Relaxed structures from a DFT study of these cases:
- HfCl4 adsorbed on a full inhibitor layer of butyl(dimethylamino)dimethylsilane (bound by SiMe2(nBu)(NMe2) → SiC8H20N* + ½ H2; 1.3 per nm²) on bare Cu(111)
- the reaction HfCl4 → HfCl3* + Cl* at a full inhibitor layer of butyl(dimethylamino)dimethylsilane (bound by SiMe2(nBu)(NMe2) → SiC8H20N* + ½ H2; 1.3 per nm²) on bare Cu(111)
- the reaction [C8H20NSi]* + HfCl4 → Cl* + [C8H20NSi]HfCl3* at a full inhibitor layer of butyl(dimethylamino)dimethylsilane (bound by SiMe2(nBu)(NMe2) → SiC8H20N* + ½ H2; 1.3 per nm²) on bare Cu(111)
- HfCl4 adsorbed on a full inhibitor layer of butyl(dimethylamino)dimethylsilane (bound by SiMe2(nBu)(NMe2) → SiC8H20N* + ½ H2; 1.3 per nm²), less one molecule per cell, on bare Cu(111)
- the reaction HfCl4 → HfCl3* + Cl* at a full inhibitor layer of butyl(dimethylamino)dimethylsilane (bound by SiMe2(nBu)(NMe2) → SiC8H20N* + ½ H2; 1.3 per nm²), less one molecule per cell, on bare Cu(111)

They can include metastable forms and reference structures, such as a clean host or a free molecule. Learned potentials proposed many of the starting structures, and made any amorphous part.

A slab (C16Cl4Cu108H40HfN2Si2), relaxed in r2SCAN+rVV10 with the first 54 atoms held:
173
Lattice="13.0813 0 0 -6.5407 11.3288 0 0 0 27.5" pbc="T T F"
Cu 2.907 0 6
Cu 7.267 0 6
Cu 11.628 0 6
Cu 0.727 1.259 6
Cu 5.087 1.259 6
Cu 9.448 1.259 6
Cu -1.454 2.518 6
Cu 2.907 2.518 6
Cu 7.267 2.518 6
Cu 0.727 3.776 6
Cu 5.087 3.776 6
Cu 9.448 3.776 6
Cu -1.454 5.035 6
Cu 2.907 5.035 6
Cu 7.267 5.035 6
Cu -3.634 6.294 6
Cu 0.727 6.294 6
Cu 5.087 6.294 6
Cu -1.454 7.553 6
Cu 2.907 7.553 6
Cu 7.267 7.553 6
Cu -3.634 8.811 6
Cu 0.727 8.811 6
Cu 5.087 8.811 6
Cu -5.814 10.07 6
Cu -1.453 10.07 6
Cu 2.907 10.07 6
Cu 1.454 0 8.055
Cu 5.814 0 8.055
Cu 10.174 0 8.055
Cu -0.727 1.259 8.055
Cu 3.634 1.259 8.055
Cu 7.994 1.259 8.055
Cu 1.454 2.518 8.055
Cu 5.814 2.518 8.055
Cu 10.174 2.518 8.055
Cu -0.727 3.776 8.055
Cu 3.634 3.776 8.055
Cu 7.994 3.776 8.055
Cu -2.907 5.035 8.055
Cu 1.454 5.035 8.055
Cu 5.814 5.035 8.055
Cu -0.727 6.294 8.055
Cu 3.634 6.294 8.055
Cu 7.994 6.294 8.055
Cu -2.907 7.553 8.055
Cu 1.454 7.553 8.055
Cu 5.814 7.553 8.055
Cu -5.087 8.811 8.055
Cu -0.727 8.811 8.055
Cu 3.634 8.811 8.055
Cu -2.907 10.07 8.055
Cu 1.454 10.07 8.055
Cu 5.814 10.07 8.055
Cu 2.178 1.242 10.1
Cu 10.893 1.247 10.078
Cu -0.007 2.507 10.08
Cu 4.365 2.48 10.115
Cu 8.716 2.504 10.074
Cu -2.168 3.794 10.124
Cu 2.176 3.768 10.081
Cu 6.534 3.759 10.073
Cu -0.015 5.029 10.098
Cu 4.352 5.023 10.082
Cu 8.724 5.039 10.128
Cu -2.21 6.278 10.136
Cu 2.155 6.282 10.114
Cu 6.526 6.279 10.086
Cu -0.008 7.536 10.082
Cu 4.357 7.541 10.089
Cu 8.719 7.511 10.12
Cu -2.173 8.796 10.117
Cu 2.183 8.799 10.076
Cu 6.536 8.802 10.084
Cu -4.362 10.067 10.095
Cu -0.009 10.081 10.136
Cu 4.358 10.059 10.087
Cu -2.194 11.318 10.082
Cu 2.143 11.317 10.134
Cu 6.532 11.319 10.088
Cu 6.521 1.222 10.16
Cu 0.71 1.235 12.123
Cu 9.468 1.256 12.103
Cu 2.879 2.527 12.114
Cu 7.263 2.523 12.095
Cu 11.632 2.501 12.104
Cu 0.733 3.73 12.102
Cu 9.44 3.742 12.097
Cu 5.07 3.752 12.099
Cu 2.903 5.017 12.123
Cu 7.219 5.011 12.102
Cu 5.067 6.27 12.128
Cu 2.908 7.534 12.126
Cu 7.216 7.539 12.108
Cu -1.45 7.553 12.133
Cu -3.679 8.778 12.081
Cu 0.757 8.809 12.071
Cu 5.078 8.792 12.134
Cu 2.933 10.042 12.109
Cu -1.48 10.056 12.136
Cu 7.248 10.053 12.122
Cu 5.083 11.317 12.122
Cu 5.043 1.208 12.229
Cu -1.437 5.046 12.225
Cu 0.74 6.265 12.163
Cu -3.667 11.322 12.156
Cu 9.382 6.256 12.345
Cu 7.315 0.006 12.36
C 4.475 0.03 13.897
C -0.852 6.248 13.879
H -0.992 7.344 14.044
H -1.944 10.262 14.063
H 3.46 0.228 14.283
H 0.164 6.068 14.274
H 6.2 3.03 14.461
H 10.541 3.233 14.467
N 7.308 0.055 14.631
H 3.697 2.838 14.648
N 9.393 6.191 14.616
H 1.89 9.593 14.633
H 9.375 0.47 14.73
H 12.007 1.217 14.729
H -0.035 3.455 14.67
H 8.393 4.33 14.731
H 4.77 5.069 14.729
H 8.21 7.94 14.655
H -3.133 8.236 14.742
H 8.337 1.897 14.789
H 7.335 5.744 14.758
H 0.146 9.358 14.765
H 2.271 4.839 14.872
H 1.415 1.446 14.967
Si 5.697 0.69 15.133
C 8.433 0.865 15.128
C 8.292 5.346 15.114
Si -2.068 5.583 15.12
C -3.932 7.571 15.081
C 0.976 9.995 15.083
C 5.729 2.553 15.333
C -2.078 3.723 15.337
Cl 4.928 9.399 15.365
C 4.318 3.126 15.511
C -0.664 3.163 15.527
C -0.627 1.643 15.639
C 4.286 4.646 15.622
C 2.867 5.186 15.725
H 2.843 6.28 15.711
H 0.814 0.017 15.808
C 0.789 1.11 15.802
H 8.489 0.85 16.228
H 6.35 2.809 16.203
H 10.382 3.468 16.206
H 8.264 5.32 16.213
H -3.999 7.621 16.176
H 1.067 9.936 16.177
H 3.833 2.686 16.392
H -0.192 3.605 16.414
H 11.823 1.321 16.476
H 4.886 4.966 16.482
H 2.375 4.844 16.64
H 1.245 1.469 16.73
C -1.658 6.317 16.802
H -1.533 7.402 16.766
H -1.378 10.221 16.799
C -1.262 11.307 16.821
H 4.329 0.398 17.164
H -0.715 5.895 17.159
H 6.034 0.221 17.574
H -2.423 6.091 17.551
Hf 4.935 8.861 17.595
Cl 6.451 7.162 17.969
Cl 2.818 8.195 18.221
Cl 5.553 10.71 18.824

A slab (C16Cl4Cu108H40HfN2Si2), relaxed in r2SCAN+rVV10 with the first 54 atoms held:
173
Lattice="13.0813 0 0 -6.5407 11.3288 0 0 0 27.5" pbc="T T F"
Cu 2.907 0 6
Cu 7.267 0 6
Cu 11.628 0 6
Cu 0.727 1.259 6
Cu 5.087 1.259 6
Cu 9.448 1.259 6
Cu -1.454 2.518 6
Cu 2.907 2.518 6
Cu 7.267 2.518 6
Cu 0.727 3.776 6
Cu 5.087 3.776 6
Cu 9.448 3.776 6
Cu -1.454 5.035 6
Cu 2.907 5.035 6
Cu 7.267 5.035 6
Cu -3.634 6.294 6
Cu 0.727 6.294 6
Cu 5.087 6.294 6
Cu -1.454 7.553 6
Cu 2.907 7.553 6
Cu 7.267 7.553 6
Cu -3.634 8.811 6
Cu 0.727 8.811 6
Cu 5.087 8.811 6
Cu -5.814 10.07 6
Cu -1.453 10.07 6
Cu 2.907 10.07 6
Cu 1.454 0 8.055
Cu 5.814 0 8.055
Cu 10.174 0 8.055
Cu -0.727 1.259 8.055
Cu 3.634 1.259 8.055
Cu 7.994 1.259 8.055
Cu 1.454 2.518 8.055
Cu 5.814 2.518 8.055
Cu 10.174 2.518 8.055
Cu -0.727 3.776 8.055
Cu 3.634 3.776 8.055
Cu 7.994 3.776 8.055
Cu -2.907 5.035 8.055
Cu 1.454 5.035 8.055
Cu 5.814 5.035 8.055
Cu -0.727 6.294 8.055
Cu 3.634 6.294 8.055
Cu 7.994 6.294 8.055
Cu -2.907 7.553 8.055
Cu 1.454 7.553 8.055
Cu 5.814 7.553 8.055
Cu -5.087 8.811 8.055
Cu -0.727 8.811 8.055
Cu 3.634 8.811 8.055
Cu -2.907 10.07 8.055
Cu 1.454 10.07 8.055
Cu 5.814 10.07 8.055
Cu 2.18 1.244 10.101
Cu 10.894 1.249 10.079
Cu -0.006 2.509 10.08
Cu 4.367 2.481 10.116
Cu 8.717 2.506 10.075
Cu -2.167 3.796 10.126
Cu 2.177 3.769 10.081
Cu 6.535 3.761 10.075
Cu -0.015 5.031 10.099
Cu 4.353 5.024 10.082
Cu 8.725 5.041 10.13
Cu -2.209 6.28 10.139
Cu 2.156 6.284 10.114
Cu 6.527 6.281 10.085
Cu -0.008 7.538 10.083
Cu 4.358 7.543 10.089
Cu 8.721 7.513 10.12
Cu -2.171 8.798 10.119
Cu 2.183 8.802 10.075
Cu 6.538 8.804 10.084
Cu -4.36 10.068 10.094
Cu -0.008 10.083 10.138
Cu 4.359 10.061 10.087
Cu -2.193 11.319 10.084
Cu 2.144 11.319 10.135
Cu 6.533 11.322 10.088
Cu 6.523 1.223 10.163
Cu 0.712 1.237 12.125
Cu 9.471 1.26 12.105
Cu 2.881 2.527 12.114
Cu 7.265 2.524 12.098
Cu 11.634 2.504 12.106
Cu 0.734 3.732 12.102
Cu 9.44 3.746 12.101
Cu 5.071 3.753 12.102
Cu 2.904 5.019 12.124
Cu 7.22 5.013 12.103
Cu 5.068 6.272 12.127
Cu 2.908 7.536 12.125
Cu 7.218 7.54 12.106
Cu -1.45 7.554 12.137
Cu -3.679 8.78 12.082
Cu 0.76 8.81 12.071
Cu 5.08 8.796 12.134
Cu 2.935 10.045 12.109
Cu -1.477 10.058 12.139
Cu 7.25 10.056 12.121
Cu 5.084 11.319 12.125
Cu 5.047 1.208 12.234
Cu -1.439 5.049 12.23
Cu 0.741 6.267 12.163
Cu -3.665 11.323 12.155
Cu 7.322 0.007 12.366
Cu 9.379 6.26 12.352
C 4.496 0.022 13.902
C -0.869 6.25 13.886
H -1.002 7.347 14.048
H -1.93 10.252 14.064
H 3.481 0.222 14.287
H 0.147 6.063 14.279
H 6.223 3.013 14.479
H 10.507 3.243 14.475
N 7.332 0.041 14.635
N 9.375 6.207 14.625
H 1.925 9.586 14.639
H 9.4 0.452 14.75
H 11.968 1.216 14.743
H 3.719 2.811 14.653
H -0.07 3.454 14.656
H 8.359 4.354 14.742
H 4.788 5.044 14.734
H 8.206 7.967 14.655
H 8.365 1.882 14.802
H 7.314 5.778 14.776
H -3.136 8.248 14.762
H 0.181 9.339 14.752
H 1.375 1.431 14.934
H 2.288 4.804 14.856
Si 5.721 0.672 15.142
C 8.456 0.849 15.141
C 8.269 5.371 15.126
Si -2.088 5.591 15.128
C -3.943 7.588 15.09
C 1.004 9.979 15.082
C 5.749 2.533 15.348
C -2.104 3.731 15.342
Cl 5.101 8.984 15.324
C 4.335 3.102 15.519
C -0.69 3.168 15.521
C -0.653 1.649 15.642
C 4.297 4.623 15.624
C 2.875 5.159 15.712
H 2.845 6.251 15.691
H 0.784 0.022 15.818
C 0.764 1.115 15.788
H 8.505 0.832 16.241
H 6.365 2.79 16.221
H 10.361 3.477 16.215
H 8.246 5.344 16.226
H -4.021 7.637 16.184
H 1.086 9.915 16.175
H 3.847 2.664 16.398
H -0.208 3.615 16.4
H 11.81 1.335 16.491
H 4.889 4.946 16.489
H 2.374 4.819 16.624
H 1.24 1.492 16.699
C -1.679 6.323 16.811
H -1.554 7.408 16.775
H -1.365 10.192 16.793
C -1.23 11.276 16.827
H 4.373 0.379 17.187
H -0.736 5.901 17.17
H 6.08 0.167 17.573
H -2.445 6.098 17.559
Hf 4.974 8.662 17.593
Cl 6.442 6.988 18.203
Cl 2.81 8.125 18.18
Cl 5.577 10.607 18.669

A slab (C16Cu108H40N2Si2), relaxed in r2SCAN+rVV10 with the first 54 atoms held:
168
Lattice="13.0813 0 0 -6.5407 11.3288 0 0 0 25" pbc="T T F"
Cu 2.907 0 6
Cu 7.267 0 6
Cu 11.628 0 6
Cu 0.727 1.259 6
Cu 5.087 1.259 6
Cu 9.448 1.259 6
Cu -1.454 2.518 6
Cu 2.907 2.518 6
Cu 7.267 2.518 6
Cu 0.727 3.776 6
Cu 5.087 3.776 6
Cu 9.448 3.776 6
Cu -1.454 5.035 6
Cu 2.907 5.035 6
Cu 7.267 5.035 6
Cu -3.634 6.294 6
Cu 0.727 6.294 6
Cu 5.087 6.294 6
Cu -1.454 7.553 6
Cu 2.907 7.553 6
Cu 7.267 7.553 6
Cu -3.634 8.811 6
Cu 0.727 8.811 6
Cu 5.087 8.811 6
Cu -5.814 10.07 6
Cu -1.453 10.07 6
Cu 2.907 10.07 6
Cu 1.454 0 8.056
Cu 5.814 0 8.056
Cu 10.174 0 8.056
Cu -0.727 1.259 8.056
Cu 3.634 1.259 8.056
Cu 7.994 1.259 8.056
Cu 1.454 2.518 8.056
Cu 5.814 2.518 8.056
Cu 10.174 2.518 8.056
Cu -0.727 3.776 8.056
Cu 3.634 3.776 8.056
Cu 7.994 3.776 8.056
Cu -2.907 5.035 8.056
Cu 1.454 5.035 8.056
Cu 5.814 5.035 8.056
Cu -0.727 6.294 8.056
Cu 3.634 6.294 8.056
Cu 7.994 6.294 8.056
Cu -2.907 7.553 8.056
Cu 1.454 7.553 8.056
Cu 5.814 7.553 8.056
Cu -5.087 8.811 8.056
Cu -0.727 8.811 8.056
Cu 3.634 8.811 8.056
Cu -2.907 10.07 8.056
Cu 1.454 10.07 8.056
Cu 5.814 10.07 8.056
Cu 2.178 1.243 10.1
Cu 10.894 1.245 10.08
Cu -0.007 2.507 10.079
Cu 4.365 2.48 10.115
Cu 8.716 2.503 10.074
Cu -2.168 3.793 10.124
Cu 2.176 3.769 10.081
Cu 6.534 3.76 10.073
Cu -0.016 5.029 10.099
Cu 4.352 5.025 10.084
Cu 8.723 5.038 10.127
Cu -2.21 6.278 10.136
Cu 2.156 6.284 10.115
Cu 6.525 6.28 10.086
Cu -0.009 7.536 10.083
Cu 4.357 7.543 10.09
Cu 8.718 7.511 10.12
Cu -2.173 8.796 10.117
Cu 2.183 8.8 10.076
Cu 6.535 8.802 10.084
Cu -4.364 10.067 10.094
Cu -0.009 10.081 10.136
Cu 4.359 10.059 10.088
Cu -2.194 11.317 10.082
Cu 2.144 11.316 10.135
Cu 6.531 11.319 10.089
Cu 6.522 1.222 10.159
Cu 0.71 1.235 12.123
Cu 9.47 1.257 12.103
Cu 2.879 2.527 12.113
Cu 7.263 2.524 12.094
Cu 11.632 2.501 12.104
Cu 0.732 3.731 12.101
Cu 9.438 3.743 12.098
Cu 5.07 3.753 12.101
Cu 2.902 5.018 12.125
Cu 7.218 5.012 12.101
Cu 5.066 6.274 12.133
Cu 2.908 7.535 12.128
Cu 7.213 7.541 12.109
Cu -1.451 7.551 12.134
Cu -3.681 8.778 12.079
Cu 0.757 8.809 12.07
Cu 5.077 8.795 12.141
Cu 2.936 10.042 12.112
Cu -1.48 10.055 12.135
Cu 7.245 10.053 12.124
Cu 5.083 11.314 12.131
Cu 5.044 1.208 12.228
Cu -1.441 5.047 12.227
Cu 0.741 6.265 12.161
Cu -3.668 11.322 12.154
Cu 9.378 6.257 12.342
Cu 7.318 0.007 12.359
C 4.487 0.015 13.893
C -0.87 6.248 13.883
H -1.006 7.345 14.046
H -1.929 10.246 14.058
H 3.472 0.209 14.28
H 0.145 6.064 14.277
H 6.194 3.025 14.471
H 10.505 3.237 14.479
N 7.326 0.06 14.621
H 3.695 2.82 14.646
H -0.076 3.447 14.642
N 9.375 6.202 14.619
H 8.21 7.964 14.63
H 1.946 9.625 14.634
H 9.387 0.495 14.745
H 7.315 5.763 14.739
H -3.133 8.242 14.747
H 0.206 9.351 14.747
H 11.959 1.209 14.773
H 8.337 1.915 14.757
H 8.368 4.346 14.751
H 4.745 5.058 14.772
H 1.366 1.427 14.899
H 2.257 4.843 14.906
Si 5.71 0.677 15.128
C 8.437 0.891 15.119
C 8.265 5.369 15.114
Si -2.09 5.588 15.123
C -3.944 7.586 15.073
C 1.019 10.004 15.075
C 5.725 2.537 15.338
C -2.103 3.729 15.342
C 4.309 3.097 15.518
C -0.686 3.171 15.516
C -0.643 1.654 15.657
C 4.268 4.614 15.658
H 0.803 0.035 15.829
C 0.779 1.126 15.775
C 2.846 5.143 15.78
H 2.824 6.234 15.834
H 8.478 0.898 16.219
H 6.342 2.793 16.211
H 10.366 3.477 16.219
H 8.223 5.361 16.214
H -4.029 7.643 16.167
H 1.101 9.947 16.169
H 3.823 2.638 16.388
H -0.196 3.631 16.384
H 11.84 1.346 16.523
H 4.869 4.922 16.522
H 1.279 1.526 16.663
H 2.349 4.743 16.669
C -1.682 6.322 16.806
H -1.567 7.407 16.771
H -1.348 10.193 16.784
C -1.233 11.279 16.814
H 4.36 0.365 17.168
H -0.735 5.906 17.159
H 6.069 0.188 17.563
H -2.443 6.087 17.556

A slab (C16Cl4Cu108H40HfN2Si2), relaxed in r2SCAN+rVV10 with the first 54 atoms held:
173
Lattice="13.0813 0 0 -6.5407 11.3288 0 0 0 27.5" pbc="T T F"
Cu 2.907 0 6
Cu 7.267 0 6
Cu 11.628 0 6
Cu 0.727 1.259 6
Cu 5.087 1.259 6
Cu 9.448 1.259 6
Cu -1.454 2.518 6
Cu 2.907 2.518 6
Cu 7.267 2.518 6
Cu 0.727 3.776 6
Cu 5.087 3.776 6
Cu 9.448 3.776 6
Cu -1.454 5.035 6
Cu 2.907 5.035 6
Cu 7.267 5.035 6
Cu -3.634 6.294 6
Cu 0.727 6.294 6
Cu 5.087 6.294 6
Cu -1.454 7.553 6
Cu 2.907 7.553 6
Cu 7.267 7.553 6
Cu -3.634 8.811 6
Cu 0.727 8.811 6
Cu 5.087 8.811 6
Cu -5.814 10.07 6
Cu -1.453 10.07 6
Cu 2.907 10.07 6
Cu 1.454 0 8.055
Cu 5.814 0 8.055
Cu 10.174 0 8.055
Cu -0.727 1.259 8.055
Cu 3.634 1.259 8.055
Cu 7.994 1.259 8.055
Cu 1.454 2.518 8.055
Cu 5.814 2.518 8.055
Cu 10.174 2.518 8.055
Cu -0.727 3.776 8.055
Cu 3.634 3.776 8.055
Cu 7.994 3.776 8.055
Cu -2.907 5.035 8.055
Cu 1.454 5.035 8.055
Cu 5.814 5.035 8.055
Cu -0.727 6.294 8.055
Cu 3.634 6.294 8.055
Cu 7.994 6.294 8.055
Cu -2.907 7.553 8.055
Cu 1.454 7.553 8.055
Cu 5.814 7.553 8.055
Cu -5.087 8.811 8.055
Cu -0.727 8.811 8.055
Cu 3.634 8.811 8.055
Cu -2.907 10.07 8.055
Cu 1.454 10.07 8.055
Cu 5.814 10.07 8.055
Cu 2.174 1.239 10.097
Cu 6.511 1.227 10.148
Cu 10.893 1.237 10.082
Cu -0.009 2.503 10.074
Cu 4.359 2.486 10.108
Cu 8.714 2.497 10.068
Cu -2.166 3.789 10.115
Cu 2.176 3.769 10.075
Cu 6.532 3.764 10.072
Cu -0.007 5.025 10.083
Cu 4.354 5.027 10.09
Cu 8.722 5.036 10.121
Cu -2.204 6.273 10.135
Cu 2.166 6.295 10.149
Cu 6.524 6.283 10.083
Cu -0.002 7.534 10.081
Cu 4.342 7.533 10.089
Cu 8.714 7.501 10.129
Cu -2.174 8.789 10.105
Cu 2.194 8.79 10.109
Cu 6.556 8.808 10.082
Cu -4.38 10.061 10.125
Cu -0.013 10.082 10.13
Cu 4.349 10.06 10.063
Cu -2.196 11.313 10.072
Cu 2.135 11.311 10.137
Cu 6.53 11.297 10.122
Cu 2.883 0.004 12.135
Cu 0.704 1.25 12.108
Cu 9.455 1.257 12.104
Cu 2.875 2.532 12.113
Cu 7.254 2.53 12.078
Cu 11.631 2.482 12.093
Cu 0.737 3.725 12.093
Cu 9.443 3.735 12.075
Cu 5.074 3.755 12.11
Cu 2.915 4.999 12.12
Cu 7.23 5.011 12.102
Cu 5.086 6.273 12.141
Cu -1.436 7.543 12.132
Cu 7.211 7.526 12.132
Cu -3.659 8.742 12.072
Cu 0.73 8.83 12.065
Cu 5.083 8.805 12.053
Cu -1.494 10.047 12.126
Cu 2.932 10.07 12.13
Cu 5.019 1.22 12.208
Cu -1.415 5.017 12.203
Cu 0.731 6.251 12.158
Cu 2.908 7.54 12.231
Cu 7.247 10.042 12.244
Cu 5.05 11.302 12.151
Cu 7.27 0.036 12.338
Cu 9.421 6.231 12.336
C 4.306 0.009 13.835
C -0.715 6.115 13.864
H -2.051 10.255 14.036
H -0.878 7.198 14.072
H 3.283 0.159 14.226
H 10.498 3.2 14.251
H 0.298 5.934 14.267
H 5.664 3.169 14.447
N 7.115 0.283 14.559
H 9.118 0.955 14.634
H 7.478 5.687 14.646
N 9.553 6.075 14.559
Cl 3.052 7.692 14.649
H 8.485 7.895 14.578
Hf 5.165 9.009 14.643
H 1.87 9.958 14.596
H 7.898 2.237 14.663
H 8.501 4.248 14.659
H 0.165 9.54 14.748
Cl -5.789 10.291 14.67
H -2.851 8.075 14.764
H 3.217 2.717 14.861
H 0.003 3.089 14.931
C 8.137 1.237 15.025
C 8.411 5.267 15.029
C -3.711 7.459 15.04
C 0.929 10.266 15.044
Si 5.463 0.759 15.085
H 12.06 1.687 15.076
H 3.983 5.049 15.059
Si -1.937 5.399 15.083
C 10.96 3.538 15.195
C 5.33 2.606 15.332
C -0.868 2.696 15.475
H 1.588 4.544 15.635
C 3.894 3 15.684
H 10.213 3.324 15.971
C 3.725 4.485 15.963
Cl 4.221 10.66 16.021
H 8.207 1.254 16.123
H 8.346 5.254 16.127
Cl 6.061 7.406 16.098
H -3.844 7.497 16.128
H 1.048 10.24 16.134
H 6 2.9 16.152
C 2.311 4.823 16.41
H 1.451 1.812 16.605
H 3.561 2.435 16.562
H 2.195 5.888 16.611
H 4.443 4.796 16.729
H -1.41 10.198 16.694
C -1.43 11.288 16.747
C -1.516 6.093 16.773
H -1.462 7.184 16.768
H 0.264 0.574 17
C -0.541 2.581 16.961
H 4.112 0.246 17.086
H -0.534 5.724 17.078
C 0.583 1.591 17.23
H 2.047 4.272 17.316
H -0.281 3.565 17.362
H 5.823 0.272 17.515
H 11.638 2.262 17.495
H -2.235 5.79 17.54
H 0.901 1.62 18.275

A slab (C16Cl4Cu108H40HfN2Si2), relaxed in r2SCAN+rVV10 with the first 54 atoms held:
173
Lattice="13.0813 0 0 -6.5407 11.3288 0 0 0 27.5" pbc="T T F"
Cu 2.907 0 6
Cu 7.267 0 6
Cu 11.628 0 6
Cu 0.727 1.259 6
Cu 5.087 1.259 6
Cu 9.448 1.259 6
Cu -1.454 2.518 6
Cu 2.907 2.518 6
Cu 7.267 2.518 6
Cu 0.727 3.776 6
Cu 5.087 3.776 6
Cu 9.448 3.776 6
Cu -1.454 5.035 6
Cu 2.907 5.035 6
Cu 7.267 5.035 6
Cu -3.634 6.294 6
Cu 0.727 6.294 6
Cu 5.087 6.294 6
Cu -1.454 7.553 6
Cu 2.907 7.553 6
Cu 7.267 7.553 6
Cu -3.634 8.811 6
Cu 0.727 8.811 6
Cu 5.087 8.811 6
Cu -5.814 10.07 6
Cu -1.453 10.07 6
Cu 2.907 10.07 6
Cu 1.454 0 8.055
Cu 5.814 0 8.055
Cu 10.174 0 8.055
Cu -0.727 1.259 8.055
Cu 3.634 1.259 8.055
Cu 7.994 1.259 8.055
Cu 1.454 2.518 8.055
Cu 5.814 2.518 8.055
Cu 10.174 2.518 8.055
Cu -0.727 3.776 8.055
Cu 3.634 3.776 8.055
Cu 7.994 3.776 8.055
Cu -2.907 5.035 8.055
Cu 1.454 5.035 8.055
Cu 5.814 5.035 8.055
Cu -0.727 6.294 8.055
Cu 3.634 6.294 8.055
Cu 7.994 6.294 8.055
Cu -2.907 7.553 8.055
Cu 1.454 7.553 8.055
Cu 5.814 7.553 8.055
Cu -5.087 8.811 8.055
Cu -0.727 8.811 8.055
Cu 3.634 8.811 8.055
Cu -2.907 10.07 8.055
Cu 1.454 10.07 8.055
Cu 5.814 10.07 8.055
Cu 2.171 1.243 10.114
Cu 6.518 1.23 10.143
Cu 10.898 1.24 10.087
Cu 0.003 2.492 10.105
Cu 4.364 2.491 10.111
Cu 8.716 2.504 10.069
Cu -2.167 3.795 10.112
Cu 2.179 3.775 10.08
Cu 6.529 3.768 10.072
Cu -0.014 5.03 10.083
Cu 4.354 5.034 10.097
Cu 8.72 5.043 10.125
Cu -2.208 6.281 10.136
Cu 2.158 6.286 10.125
Cu 6.515 6.287 10.093
Cu -0.001 7.54 10.082
Cu 4.352 7.532 10.06
Cu 8.71 7.51 10.124
Cu -2.169 8.795 10.108
Cu 2.19 8.798 10.082
Cu 6.546 8.817 10.098
Cu -4.372 10.07 10.11
Cu -0.008 10.087 10.132
Cu 4.358 10.062 10.074
Cu -2.201 11.32 10.084
Cu 2.144 11.31 10.14
Cu 6.535 11.316 10.12
Cu 9.461 1.259 12.098
Cu 7.257 2.542 12.077
Cu 11.618 2.504 12.094
Cu 2.897 2.56 12.107
Cu 9.44 3.747 12.08
Cu 0.741 3.753 12.091
Cu 5.077 3.772 12.119
Cu 2.914 5.028 12.142
Cu 7.221 5.021 12.1
Cu -1.427 7.549 12.134
Cu 7.21 7.524 12.13
Cu -3.649 8.748 12.062
Cu 0.754 8.831 12.069
Cu 5.061 8.772 12.093
Cu 2.933 10.032 12.15
Cu -1.47 10.051 12.133
Cu -3.631 11.32 12.15
Cu 5.041 11.3 12.144
Cu 5.032 1.231 12.214
Cu 0.704 1.28 12.18
Cu -1.425 5.036 12.203
Cu 0.736 6.265 12.155
Cu 5.055 6.295 12.192
Cu 2.906 7.539 12.163
Cu 7.236 9.995 12.189
Cu 7.29 0.053 12.325
Cu 9.413 6.251 12.333
C -2.112 11.324 13.841
C -0.761 6.148 13.866
H -1.871 10.249 14.033
H -0.856 7.241 14.068
Cl -5.578 11.31 14.094
H 3.408 0.09 14.242
H 10.413 3.304 14.277
H 0.241 5.912 14.263
H 5.599 3.219 14.512
Hf 4.33 8.468 14.545
H 1.95 10.053 14.501
N 7.205 0.365 14.57
H 9.196 1.072 14.604
H 7.421 5.763 14.587
N 9.489 6.184 14.55
H 8.406 8.005 14.558
H 7.953 2.329 14.685
H 8.462 4.344 14.668
H -2.926 8.188 14.743
H 0.274 9.62 14.784
C 8.218 1.328 15.025
H 12.001 1.817 15.038
H 3.205 2.761 14.987
H -0.067 3.231 15.038
C 8.348 5.371 15.009
C -3.785 7.572 15.021
C 1.046 10.354 15.029
Si 5.542 0.779 15.101
Si -2.009 5.499 15.09
C 10.87 3.645 15.222
Cl 2.354 7.467 15.312
C 5.331 2.612 15.39
C -0.961 2.799 15.51
H 3.903 5.049 15.534
Cl 4.433 10.538 15.623
C 3.895 2.924 15.829
Cl 5.871 7.336 15.869
H 10.118 3.441 15.996
H 8.315 1.329 16.121
H 8.252 5.383 16.105
H -3.915 7.612 16.11
H 1.25 10.321 16.107
H 6.023 2.909 16.19
H 1.567 4.459 16.236
C 3.729 4.344 16.353
H 3.586 2.226 16.615
H 1.316 1.86 16.725
H -1.202 10.184 16.693
C -1.577 6.204 16.772
H -1.497 7.293 16.757
C -1.311 11.269 16.754
H 0.121 0.587 16.923
C -0.706 2.586 16.999
C 2.363 4.58 16.978
H 4.209 0.142 17.086
H 4.511 4.54 17.094
H -0.603 5.814 17.081
C 0.408 1.583 17.264
H 2.281 5.585 17.392
H 5.907 0.301 17.533
H 11.448 2.229 17.463
H -0.475 3.543 17.48
H -2.303 5.926 17.541
H 2.174 3.865 17.782
H 0.648 1.525 18.328
